Relaxed structures: amorphous In60Zn32Al8 oxide

A learned potential made each cell by melting and quenching, and DFT then relaxed it at 0 K.

A cell of the glass, with its volume free (Al4In26O58Zn13), relaxed in r2SCAN+rVV10:
101
Lattice="10.8371 0 0 0 10.8371 0 0 0 10.8371" pbc="T T T"
O 7.503 2.474 0.04
In 3.143 3.697 0.04
O 4.712 2.369 0.103
In 2.872 6.88 0.427
O 0.385 10.51 0.848
O 8.378 0.101 0.92
Zn 10.014 6.601 1.018
O 10.178 2.381 1.062
Zn 8.704 3.751 1.11
In 6.325 6.195 1.184
O 1.015 7.313 1.179
O 4.368 5.694 1.317
O 6.29 8.249 1.345
O 3.446 8.859 1.316
Zn 8.096 9.045 1.302
O 5.419 10.833 1.413
Al 9.931 0.645 1.52
In 6.175 1.867 1.58
O 2.355 4.29 1.864
In 2.01 10.172 2.162
O 7.623 4.992 2.269
O 1.967 1.425 2.445
In 0.784 3.176 2.406
O 9.103 7.73 2.528
O 10.561 5.167 2.739
In 5.419 9.4 2.922
O 5.043 2.932 2.985
O 10.035 0.361 3.233
In 1.025 6.915 3.247
O 7.666 2.149 3.279
In 3.83 4.719 3.27
Zn 3.543 1.687 3.477
O 0.976 9.002 3.601
Zn 8.438 6.314 3.735
O 7.351 9.989 3.739
O 3.724 10.537 3.702
In 9.449 9.295 3.933
In 6.73 3.943 4.022
Zn 9.469 1.932 4.13
O 5.54 5.661 4.135
O 2.761 6.249 4.262
O 0.218 2.998 4.467
Zn 10.32 4.778 4.703
O 3.208 3.103 4.898
O 5.181 8.667 4.916
In 7.086 0.799 5.034
O 8.446 4.654 5.137
O 0.216 6.474 5.221
Zn 4.447 6.898 5.25
O 8.532 7.645 5.197
Zn 1.385 9.819 5.374
Al 3.92 10.101 5.427
O 6.396 2.775 5.776
Zn 6.943 8.508 5.778
O 10.396 9.67 5.798
O 5.186 0.36 6.016
O 2.514 0.489 6.046
O 8.932 1.7 5.99
In 1.515 2.452 6.022
Zn 4.554 2.313 6.104
Zn 1.96 6.068 6.124
O 2.925 8.789 6.14
O 7.666 10.226 6.567
In 10.08 7.668 6.689
In 8.144 3.414 6.872
O 3.891 6.186 7.04
O 1.46 4.346 7.11
In 9.616 0.151 7.262
O 0.545 1.458 7.633
O 1.109 7.127 7.741
O 6.408 7.994 7.699
O 3.894 2.466 7.907
In 6.061 10.482 7.871
Zn 3.199 4.404 7.992
In 2.829 8.335 8.144
O 9.227 6.365 8.239
O 9.618 9.075 8.223
O 7.031 4.449 8.292
In 2.557 0.828 8.485
O 9.601 3.789 8.523
In 5.451 6.298 8.523
O 7.007 1.423 8.568
In 0.339 5.405 8.725
O 4.217 10.305 8.812
O 1.637 9.813 9.014
In 7.98 8.117 9.128
In 5.742 2.925 9.233
Al 8.394 5.153 9.278
O 9.501 0.623 9.418
O 4.533 4.652 9.407
In 10.706 2.322 9.566
O 4.123 7.654 9.686
O 6.924 9.941 9.795
O 1.861 2.251 9.977
O 1.987 5.315 9.96
O 7.075 6.303 10.036
In 10.721 9.482 9.999
Al 7.843 0.751 10.122
O 9.467 5.099 10.719
In 4.914 9.505 10.709
O 9.279 8.18 10.768

A cell of the glass, with its volume free (Al4In26O58Zn13), relaxed in r2SCAN+rVV10:
101
Lattice="10.9565 0 0 0 10.9565 0 0 0 10.9565" pbc="T T T"
In 10.712 9.983 0.023
In 0.409 6.803 0.132
O 7.507 2.439 0.359
Zn 3.24 4.83 0.351
Zn 7.467 9.227 0.431
O 4.663 1.763 0.872
O 3.666 9.753 0.888
O 7.799 5.976 1.039
O 0.82 0.48 1.139
O 1.686 5.607 1.138
O 8.97 10.223 1.12
O 4.334 7.129 1.171
O 10.075 2.942 1.267
O 0.921 8.631 1.32
Zn 6.38 0.945 1.403
In 5.85 5.499 1.418
Zn 5.055 8.868 1.895
Al 0.188 1.791 2.063
O 4.028 4.57 2.152
O 10.247 6.443 2.182
In 2.147 10.263 2.191
O 1.556 2.844 2.394
O 6.896 8.958 2.359
In 3.619 2.49 2.52
In 8.371 2.679 2.557
In 0.558 4.662 2.648
O 6.969 4.162 2.963
O 7.188 1.018 3.106
In 8.448 5.79 3.083
In 8.57 10.362 3.125
In 3.527 6.515 3.18
In 0.369 7.862 3.257
O 10.1 1.236 3.437
O 3.082 0.647 3.529
O 5.718 6.314 3.457
O 9.686 4.116 3.654
O 4.33 8.627 3.762
O 1.527 6.188 3.892
O 1.626 9.38 4.031
O 9.964 9.151 4.202
In 6.378 8.122 4.336
O 4.369 2.895 4.387
In 5.579 4.487 4.638
O 8.134 6.906 4.822
O 7.544 9.803 4.978
In 3.484 10.024 5.102
O 1.176 3.375 5.193
In 10.058 2.783 5.286
O 3.79 5.835 5.273
In 0.309 10.429 5.382
In 2.801 2.054 5.496
O 7.831 2.402 5.623
Zn 1.931 5.127 5.617
In 6.834 0.638 5.674
Zn 8.974 8.515 5.761
O 4.779 0.539 5.984
O 2.076 0.202 6.314
O 10.208 0.964 6.348
O 5.781 7.797 6.414
O 6.306 4.816 6.518
Al 4.181 7.061 6.484
O 3.071 8.415 6.466
O 9.52 4.375 6.649
Zn 7.565 6.325 6.724
O 0.091 9.075 7.016
O 3.529 3.136 7.138
In 7.761 3.494 7.444
O 1.33 5.688 7.385
O 8.259 8.033 7.495
Zn 4.849 1.636 7.621
O 6.823 10.891 7.765
O 4.119 6.328 8.082
In 2.044 9.213 8.056
In 10.812 4.446 8.211
In 6.253 8.942 8.191
In 10.817 0.939 8.334
O 0.94 2.671 8.434
Zn 9.712 8.926 8.4
Al 2.648 2.935 8.639
Zn 5.575 5.173 8.59
O 7.52 5.359 8.637
Al 2.506 5.964 8.636
O 6.271 2.516 8.654
O 9.151 2.484 8.875
O 4.165 9.315 9.066
O 3.615 1.604 9.216
O 9.396 10.673 9.327
In 7.68 0.959 9.443
O 1.156 10.506 9.388
O 2.559 4.458 9.536
O 2.016 7.384 9.592
O 10.104 5.196 10.044
O 6.837 8.064 10.008
In 8.338 6.575 10.072
O 9.949 8.02 10.156
In 4.228 0.09 10.355
Zn 5.707 2.941 10.536
O 5.146 4.764 10.496
Zn 9.196 3.442 10.612
Zn 3.631 8.059 10.564
O 6.339 10.827 10.724

A cell of the glass, with its volume free (Al3In25O55Zn13), relaxed in r2SCAN+rVV10:
96
Lattice="10.846 0 0 0 10.846 0 0 0 10.846" pbc="T T T"
O 10.057 9.342 0.108
O 2.056 9.066 0.332
O 2.128 1.644 0.363
O 10.31 6.629 0.402
Zn 6.578 0.181 0.536
In 9.277 2.463 0.547
O 4.664 0.369 0.621
O 2.398 5.533 0.648
O 5.703 4.664 0.757
Zn 6.177 6.465 0.866
In 8.761 8.055 1.249
O 7.568 1.636 1.504
Zn 0.338 9.983 1.577
O 10.594 3.616 1.699
O 4.324 2.847 1.781
In 0.591 5.52 1.85
O 10.362 0.918 1.857
O 4.598 7.189 1.873
O 7.16 9.715 1.886
In 3.807 4.991 2.147
In 2.83 8.256 2.097
In 1.246 2.215 2.245
In 6.396 3.305 2.296
O 7.307 7.005 2.463
In 4.306 0.916 2.637
In 8.675 0.06 2.789
O 9.679 8.977 2.845
O 1.7 6.804 3.041
O 2.069 4.089 3.136
In 5.861 8.524 3.059
O 1.333 9.386 3.129
O 4.093 9.711 3.181
O 2.505 1.3 3.582
Zn 9.8 3.806 3.583
O 5.357 4.888 3.609
O 9.937 5.836 3.58
O 7.913 3.712 3.654
O 5.681 1.905 3.921
In 7.752 5.771 3.996
In 0.126 7.743 4.141
O 0.014 2.539 4.487
In 2.347 10.349 4.585
O 8.435 0.331 4.784
Zn 4.841 3.629 4.907
O 6.232 8.553 5.046
In 1.752 3.436 5.145
In 6.91 1.645 5.518
O 9.504 8.154 5.629
O 3.473 2.724 5.913
O 0.782 10.807 5.911
O 7.694 5.824 6.011
O 1.343 7.849 6.039
In 10.072 1.333 6.116
In 7.867 9.426 6.071
O 3.445 10.234 6.263
O 5.793 3.829 6.644
O 1.582 5.066 6.602
O 6.301 0.057 6.749
O 8.384 2.41 6.674
O 4.046 6.957 6.792
In 4.945 9.036 6.784
Zn 9.26 6.757 6.905
Zn 0.058 9.128 6.869
Al 2.281 6.695 6.98
In 5.908 6.096 7.091
Zn 7.918 4.128 7.209
O 0.596 2.596 7.28
O 9.319 10.416 7.266
Zn 2.064 0.03 7.406
O 6.728 8.084 7.562
Al 0.403 4.304 7.713
O 9.676 5.022 7.75
In 4.247 2.875 7.813
Zn 6.118 0.488 8.613
O 9.734 7.632 8.632
O 2.95 1.22 8.67
O 7.004 5.253 8.651
O 0.94 9.831 8.691
O 2.015 6.664 8.799
O 4.838 9.644 8.965
In 9.53 10.421 9.287
In 1.143 2.108 9.406
O 5.601 2.218 9.356
O 3.634 4.067 9.395
O 0.907 4.221 9.414
Zn 6.622 8.669 9.394
O 10.048 1.532 9.732
In 8.877 5.898 9.685
Al 2.349 5.191 9.785
O 7.456 10.455 9.755
In 0.623 8.004 9.852
Zn 6.495 3.891 9.954
In 3.251 10.429 10.121
O 7.428 7.379 10.578
O 8.327 4.12 10.666
Zn 4.031 2.479 10.758
